Relaxed structures from a DFT study of the bcc Mo(001) / 6.7 Cl atoms per nm² / bcc Mo(001) junction

They can include metastable forms and reference structures, such as a clean host or a free molecule. Learned potentials proposed many of the starting structures, and made any amorphous part.

One of the parted halves (Cl2Mo40), relaxed in r2SCAN with the first 18 atoms held:
42
Lattice="7.0454 0 0 2.8181 8.4544 0 0 0 36" pbc="T T F"
Mo 4.932 0.705 25.62
Mo 0.705 2.114 25.62
Mo 3.523 3.523 25.62
Mo 6.341 4.932 25.62
Mo 2.114 6.341 25.62
Mo 4.932 7.75 25.62
Mo 0 0 27.196
Mo 2.818 1.409 27.196
Mo 5.636 2.818 27.196
Mo 1.409 4.227 27.196
Mo 4.227 5.636 27.196
Mo 7.045 7.045 27.196
Mo 4.932 0.705 28.771
Mo 0.705 2.114 28.771
Mo 3.523 3.523 28.771
Mo 6.341 4.932 28.771
Mo 2.114 6.341 28.771
Mo 4.932 7.75 28.771
Cl 7.832 5.689 17.425
Cl 5.601 2.802 18.259
Mo 4.97 0.718 19.509
Mo 6.488 4.952 19.465
Mo 9.014 6.395 19.466
Mo 4.918 7.691 19.551
Mo 2.851 1.313 20.944
Mo 5.635 2.825 20.882
Mo 4.25 5.678 20.865
Mo 7.037 7.039 20.932
Mo 9.847 8.441 20.864
Mo 8.43 4.29 20.979
Mo 7.742 2.117 22.431
Mo 3.532 3.513 22.421
Mo 4.922 0.705 22.491
Mo 6.351 4.932 22.491
Mo 2.116 6.336 22.495
Mo 4.924 7.755 22.512
Mo 0.013 0.021 24.048
Mo 5.636 2.819 24.024
Mo 4.214 5.614 24.05
Mo 2.834 1.428 24.068
Mo 8.439 4.213 24.074
Mo 7.042 7.046 24.059

One of the parted halves (ClMo46), relaxed in r2SCAN with the first 18 atoms held:
47
Lattice="7.0454 0 0 2.8181 8.4544 0 0 0 36" pbc="T T F"
Mo 4.932 0.705 6.5
Mo 0.705 2.114 6.5
Mo 3.523 3.523 6.5
Mo 6.341 4.932 6.5
Mo 2.114 6.341 6.5
Mo 4.932 7.75 6.5
Mo 0 0 8.075
Mo 2.818 1.409 8.075
Mo 5.636 2.818 8.075
Mo 1.409 4.227 8.075
Mo 4.227 5.636 8.075
Mo 7.045 7.045 8.075
Mo 4.932 0.705 9.651
Mo 0.705 2.114 9.651
Mo 3.523 3.523 9.651
Mo 6.341 4.932 9.651
Mo 2.114 6.341 9.651
Mo 4.932 7.75 9.651
Mo 2.815 1.409 11.209
Mo 5.636 2.818 11.209
Mo 1.413 4.225 11.209
Mo 4.229 5.637 11.215
Mo 7.045 7.045 11.194
Mo 2.818 8.452 11.218
Mo 4.929 0.711 12.808
Mo 0.709 2.117 12.79
Mo 3.516 3.518 12.791
Mo 6.344 4.924 12.812
Mo 9.15 6.332 12.806
Mo 4.94 7.757 12.807
Mo 5.632 2.825 14.333
Mo 7.043 7.043 14.307
Mo 7.035 0.001 14.358
Mo 2.807 1.413 14.37
Mo 1.422 4.227 14.36
Mo 4.243 5.632 14.352
Mo 4.916 0.676 15.947
Mo 7.686 2.094 15.885
Mo 3.595 3.549 15.93
Mo 6.352 4.958 15.987
Mo 9.149 6.349 15.971
Mo 4.926 7.733 15.984
Mo 5.682 2.777 17.309
Mo 4.196 5.634 17.286
Mo 7.065 7.041 17.285
Mo 7.007 0.028 17.37
Cl 6.465 1.473 19.317

One of the parted halves (Cl3Mo40), relaxed in r2SCAN with the first 18 atoms held:
43
Lattice="7.0454 0 0 2.8181 8.4544 0 0 0 36" pbc="T T F"
Mo 4.932 0.705 25.62
Mo 0.705 2.114 25.62
Mo 3.523 3.523 25.62
Mo 6.341 4.932 25.62
Mo 2.114 6.341 25.62
Mo 4.932 7.75 25.62
Mo 0 0 27.196
Mo 2.818 1.409 27.196
Mo 5.636 2.818 27.196
Mo 1.409 4.227 27.196
Mo 4.227 5.636 27.196
Mo 7.045 7.045 27.196
Mo 4.932 0.705 28.771
Mo 0.705 2.114 28.771
Mo 3.523 3.523 28.771
Mo 6.341 4.932 28.771
Mo 2.114 6.341 28.771
Mo 4.932 7.75 28.771
Cl 3.281 0.155 17.511
Cl 7.99 5.487 17.51
Cl 5.641 2.818 18.279
Mo 4.835 0.706 19.481
Mo 6.44 4.93 19.481
Mo 9.089 6.369 19.5
Mo 5 7.725 19.501
Mo 5.637 2.818 20.867
Mo 4.238 5.657 20.853
Mo 7.046 7.046 20.936
Mo 9.855 8.435 20.854
Mo 2.849 1.344 20.986
Mo 8.423 4.293 20.986
Mo 7.731 2.113 22.434
Mo 3.542 3.524 22.433
Mo 4.924 0.702 22.49
Mo 6.349 4.935 22.49
Mo 2.124 6.339 22.506
Mo 4.922 7.752 22.506
Mo 0.013 0.02 24.045
Mo 5.636 2.819 24.022
Mo 4.215 5.617 24.044
Mo 2.834 1.424 24.072
Mo 8.44 4.213 24.072
Mo 7.046 7.046 24.059

One of the parted halves (ClMo47), relaxed in r2SCAN with the first 18 atoms held:
48
Lattice="7.0454 0 0 2.8181 8.4544 0 0 0 36" pbc="T T F"
Mo 4.932 0.705 6.5
Mo 0.705 2.114 6.5
Mo 3.523 3.523 6.5
Mo 6.341 4.932 6.5
Mo 2.114 6.341 6.5
Mo 4.932 7.75 6.5
Mo 0 0 8.075
Mo 2.818 1.409 8.075
Mo 5.636 2.818 8.075
Mo 1.409 4.227 8.075
Mo 4.227 5.636 8.075
Mo 7.045 7.045 8.075
Mo 4.932 0.705 9.651
Mo 0.705 2.114 9.651
Mo 3.523 3.523 9.651
Mo 6.341 4.932 9.651
Mo 2.114 6.341 9.651
Mo 4.932 7.75 9.651
Mo 0 0 11.207
Mo 2.816 1.41 11.19
Mo 5.635 2.818 11.204
Mo 1.409 4.227 11.211
Mo 4.229 5.636 11.204
Mo 7.048 7.045 11.191
Mo 4.933 0.708 12.807
Mo 0.713 2.122 12.804
Mo 3.526 3.527 12.81
Mo 6.338 4.927 12.81
Mo 9.152 6.332 12.805
Mo 4.931 7.746 12.807
Mo 0 -0.001 14.34
Mo 2.816 1.413 14.304
Mo 5.641 2.818 14.343
Mo 4.223 5.637 14.344
Mo 7.048 7.04 14.304
Mo 1.409 4.227 14.371
Mo 4.926 0.692 15.982
Mo 7.744 2.103 15.982
Mo 3.539 3.508 15.951
Mo 6.324 4.946 15.953
Mo 2.122 6.351 15.984
Mo 4.936 7.76 15.985
Mo 7.043 0.011 17.318
Mo 2.808 1.416 17.292
Mo 7.06 7.032 17.292
Mo 5.584 2.855 17.398
Mo 4.278 5.592 17.395
Cl 4.924 4.221 19.382

One of the parted halves (Cl3Mo39), relaxed in r2SCAN with the first 18 atoms held:
42
Lattice="7.0454 0 0 2.8181 8.4544 0 0 0 36" pbc="T T F"
Mo 4.932 0.705 25.62
Mo 0.705 2.114 25.62
Mo 3.523 3.523 25.62
Mo 6.341 4.932 25.62
Mo 2.114 6.341 25.62
Mo 4.932 7.75 25.62
Mo 0 0 27.196
Mo 2.818 1.409 27.196
Mo 5.636 2.818 27.196
Mo 1.409 4.227 27.196
Mo 4.227 5.636 27.196
Mo 7.045 7.045 27.196
Mo 4.932 0.705 28.771
Mo 0.705 2.114 28.771
Mo 3.523 3.523 28.771
Mo 6.341 4.932 28.771
Mo 2.114 6.341 28.771
Mo 4.932 7.75 28.771
Cl 3.424 6.921 17.51
Cl 2.553 1.422 18.504
Cl 5.857 2.841 18.478
Mo 6.315 4.968 19.511
Mo 2.172 6.377 19.539
Mo 4.899 7.687 19.486
Mo 8.446 4.35 20.942
Mo 4.242 5.61 20.933
Mo 7.03 7.076 20.891
Mo 2.786 1.364 20.956
Mo 5.672 2.859 20.972
Mo 2.802 8.347 20.992
Mo 4.894 0.708 22.44
Mo 0.708 2.12 22.431
Mo 3.552 3.513 22.442
Mo 6.367 4.93 22.48
Mo 9.15 6.339 22.513
Mo 4.918 7.754 22.483
Mo 0.013 0.022 24.073
Mo 2.827 1.41 24.073
Mo 5.628 2.817 24.076
Mo 8.441 4.202 24.066
Mo 4.216 5.616 24.058
Mo 7.056 7.063 24.055

One of the parted halves (Cl2Mo36, net moment 2 μB), relaxed in r2SCAN with the first 18 atoms held:
38
Lattice="7.0454 0 0 2.8181 8.4544 0 0 0 36" pbc="T T F"
Mo 4.932 0.705 25.62
Mo 0.705 2.114 25.62
Mo 3.523 3.523 25.62
Mo 6.341 4.932 25.62
Mo 2.114 6.341 25.62
Mo 4.932 7.75 25.62
Mo 0 0 27.196
Mo 2.818 1.409 27.196
Mo 5.636 2.818 27.196
Mo 1.409 4.227 27.196
Mo 4.227 5.636 27.196
Mo 7.045 7.045 27.196
Mo 4.932 0.705 28.771
Mo 0.705 2.114 28.771
Mo 3.523 3.523 28.771
Mo 6.341 4.932 28.771
Mo 2.114 6.341 28.771
Mo 4.932 7.75 28.771
Cl 4.383 2.032 18.992
Cl 3.515 7.07 19.021
Mo 2.993 1.618 20.995
Mo 5.75 2.762 20.96
Mo 8.185 4.04 21.035
Mo 4.176 5.756 21.021
Mo 2.821 8.452 21.011
Mo 7.095 6.977 21.096
Mo 4.944 7.76 22.447
Mo 4.94 0.695 22.462
Mo 0.721 2.073 22.478
Mo 3.528 3.544 22.455
Mo 6.316 4.961 22.458
Mo 9.158 6.348 22.459
Mo 2.822 1.409 24.091
Mo 5.631 2.818 24.062
Mo 8.449 4.226 24.068
Mo 4.227 5.643 24.096
Mo 7.043 7.049 24.103
Mo 2.824 8.446 24.083
